Relaxed crystal structures

Fe3Ni (Cmmm), relaxed in r2SCAN:
{"group": "Cmmm", "cell": {"a": 3.021, "b": 3.912, "c": 7.776}, "sites": [["Fe", "2a", 0, 0, 0], ["Fe", "4l", 0, 0.5, 0.2563], ["Ni", "2d", 0, 0, 0.5]]}

Fe3Ni (R-3m), relaxed in r2SCAN:
{"group": "R-3m", "cell": {"a": 8.039, "c": 2.468}, "sites": [["Fe", "9d", 0.5, 0, 0.5], ["Ni", "3b", 0, 0, 0.5]]}
